Relaxed structures: Pnma LaInO3(110) on P63mc ZnO(11-20)

1 cell of LaInO3(110) on 2 of ZnO(11-20), with [001] along [1-100]; the film is strained by +2.5% and −2.2% in the plane and +0.2% along its normal. The learned potential PET-MAD placed the film on the substrate, for up to three pairs of terminations. DFT then relaxed up to 6 Å on each side of the interface, with the rest of the substrate held and the rest of the film rigid, and the same atoms of each slab alone.

The interface (16 In, 16 La, 104 O and 56 Zn atoms), relaxed in r2SCAN+rVV10:
192
Lattice="0 5.5981 0 -10.4037 0 0 0 0 56" pbc="T T F"
O -7.161 0.98 7.415
O -1.96 0.98 7.415
O -9.762 4.628 7.418
O -4.56 4.628 7.418
Zn -5.339 0.711 7.661
Zn -0.137 0.711 7.661
Zn -7.939 4.895 7.663
Zn -2.737 4.895 7.663
O -9.773 1.843 9.037
O -4.571 1.843 9.037
Zn -7.803 1.911 8.986
Zn -2.601 1.911 8.986
Zn -5.202 3.692 8.984
Zn 0 3.692 8.984
O -7.171 3.761 9.036
O -1.97 3.761 9.036
O -7.186 0.95 10.633
O -1.984 0.95 10.633
O -9.786 4.651 10.634
O -4.584 4.651 10.634
Zn -5.211 0.916 10.667
Zn -0.009 0.916 10.667
Zn -7.811 4.683 10.668
Zn -2.61 4.683 10.668
O -9.776 1.866 12.256
Zn -7.801 1.866 12.256
O -4.574 1.866 12.256
Zn -2.599 1.866 12.256
Zn -10.402 3.732 12.256
O -7.175 3.732 12.256
Zn -5.2 3.732 12.256
O -1.974 3.732 12.256
Zn -10.402 0.933 13.872
O -7.175 0.933 13.872
Zn -5.2 0.933 13.872
O -1.974 0.933 13.872
O -9.776 4.665 13.872
Zn -7.801 4.665 13.872
O -4.574 4.665 13.872
Zn -2.599 4.665 13.872
O -9.776 1.866 15.488
Zn -7.801 1.866 15.488
O -4.574 1.866 15.488
Zn -2.599 1.866 15.488
Zn -10.402 3.732 15.488
O -7.175 3.732 15.488
Zn -5.2 3.732 15.488
O -1.974 3.732 15.488
Zn -10.402 0.933 17.104
O -7.175 0.933 17.104
Zn -5.2 0.933 17.104
O -1.974 0.933 17.104
O -9.776 4.665 17.104
Zn -7.801 4.665 17.104
O -4.574 4.665 17.104
Zn -2.599 4.665 17.104
O -9.776 1.866 18.72
Zn -7.801 1.866 18.72
O -4.574 1.866 18.72
Zn -2.599 1.866 18.72
Zn -10.402 3.732 18.72
O -7.175 3.732 18.72
Zn -5.2 3.732 18.72
O -1.974 3.732 18.72
Zn -10.402 0.933 20.336
O -7.175 0.933 20.336
Zn -5.2 0.933 20.336
O -1.974 0.933 20.336
O -9.776 4.665 20.336
Zn -7.801 4.665 20.336
O -4.574 4.665 20.336
Zn -2.599 4.665 20.336
O -9.776 1.866 21.952
Zn -7.801 1.866 21.952
O -4.574 1.866 21.952
Zn -2.599 1.866 21.952
Zn -10.402 3.732 21.952
O -7.175 3.732 21.952
Zn -5.2 3.732 21.952
O -1.974 3.732 21.952
O -7.204 0.883 23.539
Zn -5.239 0.876 23.468
O -4.541 4.657 23.532
Zn -10.384 0.92 23.593
O -1.948 0.956 23.557
O -9.803 4.621 23.633
Zn -7.834 4.616 23.598
Zn -2.558 4.687 23.582
O -4.55 1.853 24.993
Zn -7.851 1.832 25.132
Zn -2.583 1.942 25.14
Zn -5.199 3.68 25.082
O -7.176 3.682 25.217
O -9.799 1.816 25.253
Zn 0 3.701 25.307
O -1.972 3.826 25.25
Zn -5.293 0.793 26.447
O -7.23 0.806 26.688
O -4.522 4.609 26.698
O -1.893 1.128 26.771
Zn -10.369 0.848 26.929
Zn -7.847 4.545 26.9
Zn -2.534 4.879 26.852
O -9.798 4.533 27.008
O -4.415 1.693 27.875
Zn -5.286 3.379 27.98
Zn -2.567 2.367 28.175
Zn -7.943 1.71 28.281
O -7.191 3.571 28.487
O -9.846 1.667 28.641
O -1.879 4.202 28.59
Zn -10.376 3.537 28.727
La -4.636 0.319 29.791
O -6.891 1.042 29.766
O -4.621 3.631 29.814
O -2.483 1.605 29.931
In -1.292 0.073 30.449
In -6.476 2.995 30.588
O -10.22 4.254 30.663
La -8.402 0.19 31.434
O -3.054 5.188 31.656
O -5.089 1.867 31.874
O -8.097 2.49 31.905
La -2.972 2.879 31.879
O -6.298 4.69 31.894
O -0.456 1.22 32.114
In -9.953 3.03 32.801
In -4.723 0.149 33.01
O -8.921 4.753 33.552
O -1.406 3.598 33.744
La -6.693 3.078 33.873
O -3.224 1.245 34.123
O -4.47 4.033 34.194
La -1.013 0.308 34.326
O -6.314 0.793 34.363
O -9.271 1.934 34.614
In -8.172 0.195 35.312
In -2.97 2.993 35.31
O -7.057 4.081 35.972
La -4.876 0.093 36.238
O -10.046 5.169 36.299
O -1.478 1.918 36.474
O -2.678 4.709 36.561
O -4.534 2.38 36.73
La -9.676 2.879 36.795
O -7.512 1.278 37.062
In -1.185 0.195 37.723
In -6.389 2.993 37.722
O -5.266 4.709 38.383
La -3.104 3.11 38.65
O -8.246 3.605 38.713
O -10.097 1.275 38.886
O -0.897 4.068 38.971
O -2.731 0.817 39.148
La -7.899 0.293 39.207
O -5.725 1.904 39.473
In -4.606 0.195 40.136
In -9.808 2.993 40.135
O -3.492 4.081 40.796
La -1.31 0.093 41.063
O -6.48 5.169 41.123
O -8.316 1.918 41.299
O -9.516 4.709 41.386
O -0.968 2.38 41.555
La -6.11 2.879 41.619
O -3.946 1.278 41.887
In -8.023 0.195 42.548
In -2.824 2.993 42.546
O -1.705 4.741 43.23
La -9.981 3.127 43.446
O -4.676 3.589 43.53
O -6.48 1.236 43.615
O -7.77 4.034 43.799
La -4.283 0.28 44.018
O -9.55 0.847 44.04
O -2.139 1.95 44.279
In -6.243 2.892 44.891
In -1.013 0.285 45.022
O -10.348 4.133 45.63
O -4.709 1.815 46.041
O -2.864 5.266 45.975
La -8.108 5.495 45.979
O -5.945 4.609 46.084
O -7.719 2.145 46.327
La -2.628 2.948 46.435
O -0.614 1.506 46.849
In -9.568 2.858 47.139
In -4.524 0.037 47.344
O -8.387 4.207 48.02
O -4.019 3.757 48.144
La -6.189 2.972 48.215
O -5.868 0.839 48.625

The strained slab of Pnma LaInO3(110) alone (16 In, 16 La and 48 O atoms), relaxed in r2SCAN+rVV10:
80
Lattice="0 5.5981 0 -10.4037 0 0 0 0 33.6" pbc="T T F"
O -5.154 3.643 7.102
La -4.811 0.165 7.462
O -6.977 0.959 7.576
O -2.635 1.415 7.705
In -6.49 2.829 8.39
In -1.437 0.068 8.572
O -10.385 4.324 8.883
La -8.365 0.136 9.305
O -3.285 4.947 9.39
O -5.076 1.802 9.644
O -6.305 4.593 9.694
O -8.156 2.458 9.753
La -2.928 2.699 9.759
O -0.69 1.345 10.092
In -10.002 3.078 10.702
In -4.771 0.081 10.825
O -8.885 4.743 11.455
La -6.729 3.068 11.729
O -1.467 3.644 11.683
O -3.258 1.229 11.937
O -4.527 4.029 12.105
O -6.34 0.782 12.189
La -1.042 0.311 12.273
O -9.302 1.936 12.493
In -8.191 0.192 13.183
In -2.989 2.99 13.182
O -7.077 4.078 13.843
La -4.895 0.091 14.11
O -10.065 5.166 14.17
O -1.497 1.915 14.345
O -2.697 4.706 14.432
O -4.553 2.377 14.602
La -9.695 2.876 14.666
O -7.531 1.275 14.934
In -1.204 0.192 15.595
In -6.409 2.99 15.593
O -5.285 4.707 16.254
La -3.123 3.107 16.521
O -8.265 3.602 16.584
O -10.116 1.272 16.758
O -0.917 4.065 16.843
O -2.751 0.814 17.019
La -7.918 0.291 17.079
O -5.744 1.902 17.345
In -4.625 0.192 18.008
In -9.827 2.99 18.006
O -3.511 4.078 18.668
La -1.33 0.091 18.934
O -6.5 5.166 18.995
O -8.335 1.915 19.17
O -9.535 4.706 19.257
O -0.987 2.377 19.427
La -6.129 2.876 19.491
O -3.965 1.275 19.758
In -8.043 0.192 20.419
In -2.843 2.99 20.418
O -1.724 4.738 21.102
La -10 3.124 21.317
O -4.695 3.586 21.401
O -6.499 1.233 21.486
O -7.789 4.031 21.671
La -4.302 0.277 21.89
O -9.569 0.844 21.911
O -2.158 1.947 22.15
In -6.262 2.889 22.762
In -1.033 0.282 22.894
O -10.367 4.131 23.502
O -2.883 5.263 23.846
O -4.728 1.812 23.912
La -8.127 5.493 23.851
O -5.964 4.606 23.955
O -7.738 2.142 24.199
La -2.648 2.945 24.306
O -0.633 1.503 24.72
In -9.587 2.855 25.011
In -4.544 0.034 25.215
O -8.406 4.204 25.891
O -4.038 3.755 26.015
La -6.208 2.969 26.087
O -5.887 0.836 26.497

The interface (16 In, 16 La, 104 O and 56 Zn atoms), relaxed in r2SCAN+rVV10:
192
Lattice="0 5.5981 0 -10.4037 0 0 0 0 56" pbc="T T F"
O -7.161 0.98 7.28
O -1.96 0.98 7.28
O -9.762 4.628 7.282
O -4.56 4.628 7.282
Zn -5.339 0.711 7.525
Zn -0.137 0.711 7.525
Zn -7.939 4.895 7.528
Zn -2.737 4.895 7.528
Zn -5.202 3.692 8.849
Zn 0 3.692 8.849
O -9.773 1.843 8.901
O -4.571 1.843 8.901
Zn -7.803 1.911 8.85
Zn -2.601 1.911 8.85
O -7.171 3.761 8.9
O -1.97 3.761 8.9
O -7.186 0.95 10.498
Zn -5.211 0.916 10.532
O -1.984 0.95 10.498
Zn -0.009 0.916 10.532
O -9.786 4.651 10.499
Zn -7.811 4.683 10.533
O -4.584 4.651 10.499
Zn -2.61 4.683 10.533
O -9.776 1.866 12.121
Zn -7.801 1.866 12.121
O -4.574 1.866 12.121
Zn -2.599 1.866 12.121
Zn -10.402 3.732 12.121
O -7.175 3.732 12.121
Zn -5.2 3.732 12.121
O -1.974 3.732 12.121
Zn -10.402 0.933 13.737
O -7.175 0.933 13.737
Zn -5.2 0.933 13.737
O -1.974 0.933 13.737
O -9.776 4.665 13.737
Zn -7.801 4.665 13.737
O -4.574 4.665 13.737
Zn -2.599 4.665 13.737
O -9.776 1.866 15.353
Zn -7.801 1.866 15.353
O -4.574 1.866 15.353
Zn -2.599 1.866 15.353
Zn -10.402 3.732 15.353
O -7.175 3.732 15.353
Zn -5.2 3.732 15.353
O -1.974 3.732 15.353
Zn -10.402 0.933 16.969
O -7.175 0.933 16.969
Zn -5.2 0.933 16.969
O -1.974 0.933 16.969
O -9.776 4.665 16.969
Zn -7.801 4.665 16.969
O -4.574 4.665 16.969
Zn -2.599 4.665 16.969
O -9.776 1.866 18.585
Zn -7.801 1.866 18.585
O -4.574 1.866 18.585
Zn -2.599 1.866 18.585
Zn -10.402 3.732 18.585
O -7.175 3.732 18.585
Zn -5.2 3.732 18.585
O -1.974 3.732 18.585
Zn -10.402 0.933 20.201
O -7.175 0.933 20.201
Zn -5.2 0.933 20.201
O -1.974 0.933 20.201
O -9.776 4.665 20.201
Zn -7.801 4.665 20.201
O -4.574 4.665 20.201
Zn -2.599 4.665 20.201
O -9.776 1.866 21.817
Zn -7.801 1.866 21.817
O -4.574 1.866 21.817
Zn -2.599 1.866 21.817
Zn -10.402 3.732 21.817
O -7.175 3.732 21.817
Zn -5.2 3.732 21.817
O -1.974 3.732 21.817
O -7.221 0.901 23.448
Zn -5.253 0.899 23.356
O -1.937 0.949 23.404
O -4.563 4.673 23.391
Zn -2.586 4.697 23.42
Zn -10.371 0.937 23.462
O -9.776 4.649 23.454
Zn -7.804 4.611 23.481
O -4.574 1.865 24.896
Zn -2.606 1.936 24.963
Zn -5.212 3.701 24.958
O -1.971 3.8 25.047
O -9.792 1.84 25.136
Zn -7.828 1.793 25.107
O -7.185 3.661 25.108
Zn -0.006 3.716 25.058
Zn -5.344 0.901 26.418
O -4.579 4.705 26.518
O -1.901 1.058 26.56
Zn -2.609 4.839 26.65
O -7.285 0.789 26.721
O -9.717 4.603 26.718
Zn -10.377 0.854 26.763
Zn -7.753 4.473 26.851
O -4.539 1.902 27.818
Zn -2.616 2.242 27.944
Zn -5.267 3.664 27.988
Zn -0.082 3.518 28.092
O -1.879 4.02 28.233
O -7.204 3.394 28.424
Zn -7.871 1.532 28.507
O -9.909 1.742 28.579
O -2.488 1.667 29.757
O -4.734 4.183 29.768
O -7.215 0.431 29.934
La -4.723 0.904 29.942
In -0.629 1.354 30.439
In -6.733 3.951 30.603
O -8.446 3.218 31.51
O -5.545 2.304 31.579
La -3.179 3.689 31.611
O -10.216 0.172 31.869
O -1.016 2.79 31.924
O -3.123 0.344 32.044
La -7.939 1.032 32.189
O -5.991 5.059 32.354
In -9.924 3.9 32.931
In -4.777 1.058 33.208
O -3.567 2.729 33.732
La -1.423 1.163 33.898
O -6.61 1.678 34.164
O -8.479 4.932 34.184
O -9.636 2.17 34.262
O -1.118 4.482 34.408
La -6.299 3.973 34.543
O -4.182 5.492 34.851
In -8.198 1.039 35.461
In -2.996 3.839 35.463
O -1.882 2.127 36.123
O -4.87 3.215 36.45
La -10.104 3.737 36.389
O -6.706 5.562 36.625
O -7.906 2.755 36.712
O -9.762 0.426 36.881
La -4.5 0.925 36.946
O -2.336 4.922 37.213
In -1.214 1.039 37.873
In -6.413 3.839 37.874
O -0.091 2.755 38.534
La -8.332 1.156 38.801
O -3.071 1.651 38.864
O -4.922 4.919 39.037
O -6.126 2.114 39.122
O -7.96 4.461 39.299
La -2.724 3.938 39.358
O -0.549 5.548 39.624
In -4.633 1.039 40.286
In -9.834 3.839 40.288
O -8.72 2.127 40.947
La -6.539 3.737 41.214
O -1.305 3.215 41.275
O -3.141 5.562 41.45
O -4.341 2.755 41.536
O -6.197 0.426 41.706
La -0.935 0.925 41.77
O -9.175 4.922 42.038
In -8.052 1.039 42.697
In -2.848 3.839 42.699
O -6.945 2.75 43.293
La -4.72 1.128 43.575
O -9.95 1.646 43.686
O -1.389 4.964 43.864
O -2.547 2.141 43.991
La -9.62 3.933 44.127
O -4.426 4.437 44.091
O -7.402 5.524 44.425
In -6.303 3.809 45.013
In -1.088 1.053 45.232
O -5.274 2.074 45.649
O -8.133 3.086 46.032
La -3.051 3.76 46.072
O -9.913 5.55 46.166
O -0.766 2.911 46.324
O -2.757 0.426 46.496
La -7.715 0.816 46.603
O -5.634 4.916 46.806
In -9.677 3.826 47.347
In -4.495 1.145 47.383
O -3.907 3.026 48.126
O -6.313 1.509 48.469
O -8.231 4.519 48.538
La -6.069 3.735 48.754

The strained slab of Pnma LaInO3(110) alone (16 In, 16 La and 48 O atoms), relaxed in r2SCAN+rVV10:
80
Lattice="0 5.5981 0 -10.4037 0 0 0 0 33.6" pbc="T T F"
La -4.96 0.907 7.165
O -2.785 1.699 7.284
O -4.763 4.257 7.399
O -7.17 0.202 7.754
In -1.376 1.023 8.519
In -6.581 3.918 8.489
O -5.443 2.11 9.08
La -3.359 3.618 9.3
O -8.325 3.206 9.374
O -10.306 0.098 9.554
O -1.158 2.741 9.701
O -2.962 0.293 9.792
La -8.024 0.944 9.8
O -5.787 4.858 10.21
In -9.987 3.836 10.64
In -4.774 0.997 10.866
O -3.663 2.7 11.456
La -1.444 1.123 11.757
O -6.648 1.622 11.781
O -8.528 4.922 11.886
O -9.682 2.156 12.016
O -1.126 4.437 12.179
La -6.355 3.907 12.294
O -4.118 5.525 12.569
In -8.218 1.024 13.177
In -3.016 3.824 13.179
O -1.902 2.112 13.839
La -10.124 3.722 14.105
O -4.89 3.2 14.166
O -6.726 5.547 14.341
O -7.926 2.74 14.428
O -9.782 0.411 14.597
La -4.52 0.91 14.662
O -2.356 4.907 14.929
In -1.234 1.024 15.589
In -6.433 3.824 15.59
O -0.11 2.74 16.25
La -8.352 1.141 16.517
O -3.091 1.636 16.58
O -6.146 2.099 16.838
O -4.941 4.904 16.753
O -7.979 4.446 17.015
La -2.743 3.923 17.075
O -0.569 5.534 17.34
In -4.652 1.024 18.002
In -9.854 3.824 18.004
O -8.74 2.112 18.663
La -6.559 3.722 18.93
O -1.325 3.2 18.991
O -3.16 5.547 19.166
O -4.361 2.74 19.253
O -6.216 0.411 19.422
La -0.954 0.91 19.486
O -9.194 4.907 19.754
In -8.072 1.024 20.414
In -2.868 3.824 20.415
O -6.965 2.735 21.009
La -4.74 1.114 21.291
O -9.97 1.631 21.402
O -1.409 4.949 21.58
O -2.567 2.126 21.707
La -9.639 3.918 21.843
O -4.446 4.422 21.807
O -7.422 5.509 22.141
In -6.322 3.794 22.729
In -1.107 1.038 22.948
O -5.294 2.059 23.365
O -8.153 3.071 23.748
La -3.071 3.745 23.788
O -9.933 5.536 23.882
O -0.785 2.896 24.04
O -2.777 0.411 24.212
La -7.735 0.801 24.319
O -5.654 4.901 24.522
In -4.514 1.13 25.099
In -9.696 3.811 25.063
O -3.926 3.012 25.842
O -6.333 1.494 26.185
O -8.251 4.504 26.254
La -6.089 3.72 26.47
